Relaxed surfaces of CaCu2Si2Ba2 (Immm)

Miller indices refer to the conventional cell with roughly a = 4.5 Å, b = 4.2 Å, c = 19.1 Å. A slab's termination, or an adsorbate's site, needn't be the most stable one. Unless it was free, the lattice is the bulk crystal's, which may come from another functional.

A (001) slab (4 Ba, 2 Ca, 4 Cu and 4 Si atoms), relaxed in r2SCAN+rVV10:
14
Lattice="4.2459 0 0 0 4.6817 0 0 0 31.9335" pbc="T T F"
Ba 0 2.341 7.841
Si 2.123 0 9.137
Cu 0 0 10.085
Ca 2.123 2.341 11.286
Cu 0 0 12.489
Si 2.123 0 13.46
Ba 0 2.341 14.668
Ba 2.123 0 17.265
Si 0 2.341 18.474
Cu 2.123 2.341 19.444
Ca 0 0 20.647
Cu 2.123 2.341 21.849
Si 0 2.341 22.796
Ba 2.123 0 24.092
